Relaxed structures: R-3m Y2C(0001) on P63/mmc WS2(0001)

3 cells of Y2C(0001) on 4 of WS2(0001), with [1-100] along [11-20]; the film is strained by +1.3% and +1.3% in the plane and −0.6% along its normal. The learned potential PET-MAD placed the film on the substrate, for up to three pairs of terminations. DFT then relaxed up to 6 Å on each side of the interface, with the rest of the substrate held and the rest of the film rigid, and the same atoms of each slab alone.

The interface (6 C, 32 S, 16 W and 12 Y atoms), relaxed in r2SCAN+rVV10:
66
Lattice="6.3348 0 0 -3.1674 5.4861 0 0 0 46.08" pbc="T T F"
S 1.585 0.913 6.643
S 4.752 0.913 6.643
S 0.001 3.656 6.643
S 3.169 3.656 6.643
W -0.001 1.827 8.205
W 3.167 1.827 8.205
W -1.584 4.57 8.205
W 1.583 4.57 8.205
S 1.584 0.914 9.767
S 4.751 0.914 9.767
S 0 3.657 9.767
S 3.168 3.657 9.767
S 0 1.829 12.82
S 3.167 1.829 12.82
S -1.584 4.572 12.82
S 1.584 4.572 12.82
W 1.584 0.914 14.381
W 4.751 0.914 14.381
W 0 3.657 14.381
W 3.167 3.657 14.381
S 0 1.829 15.943
S 3.167 1.829 15.943
S -1.584 4.572 15.943
S 1.584 4.572 15.943
S 1.584 0.914 19.029
S 4.751 0.914 19.029
S 0 3.657 19.029
S 3.167 3.657 19.029
W 0 1.829 20.591
W 3.167 1.829 20.591
W -1.584 4.572 20.591
W 1.584 4.572 20.591
S 1.584 0.914 22.153
S 4.751 0.914 22.153
S 0 3.657 22.153
S 3.167 3.657 22.153
S -1.563 4.593 25.147
S 3.151 1.871 25.325
S 1.582 4.555 25.348
S 0.029 1.875 25.352
W 1.588 0.78 26.852
W 4.754 0.927 26.854
W -0.138 3.766 26.891
W 3.314 3.773 26.853
S 3.146 1.879 28.331
S 0.006 1.85 28.452
S 1.597 4.572 28.458
S -1.585 4.636 28.663
Y -0.026 3.623 30.888
Y 3.133 5.452 30.918
Y 3.138 1.776 31.023
C 1.016 1.789 32.184
C 4.197 3.623 32.195
C 1.025 5.436 32.193
Y 5.259 1.788 33.592
Y 2.077 3.622 33.591
Y -1.096 5.43 33.595
Y 1.007 1.756 36.897
Y 4.175 3.585 36.897
Y 1.007 5.414 36.897
C 5.226 1.756 38.276
C 2.059 3.585 38.276
C -1.109 5.414 38.276
Y 3.118 1.757 39.548
Y -0.049 3.586 39.548
Y 3.118 5.414 39.548

The strained slab of R-3m Y2C(0001) alone (6 C and 12 Y atoms), relaxed in r2SCAN+rVV10:
18
Lattice="6.3348 0 0 -3.1674 5.4861 0 0 0 22.4" pbc="T T F"
Y 0.001 0.034 6.943
Y 3.169 1.863 6.943
Y 0.001 3.691 6.943
C 4.224 0.034 8.127
C 1.057 1.863 8.127
C -2.111 3.691 8.127
Y 2.112 0.034 9.588
Y -1.055 1.863 9.588
Y 2.112 3.691 9.588
Y 4.202 0.023 12.88
Y 1.034 1.852 12.88
Y 4.202 3.68 12.88
C 2.086 0.023 14.259
C 5.253 1.852 14.259
C 2.086 3.68 14.259
Y 6.313 0.024 15.531
Y 3.145 1.852 15.531
Y -0.022 3.681 15.531
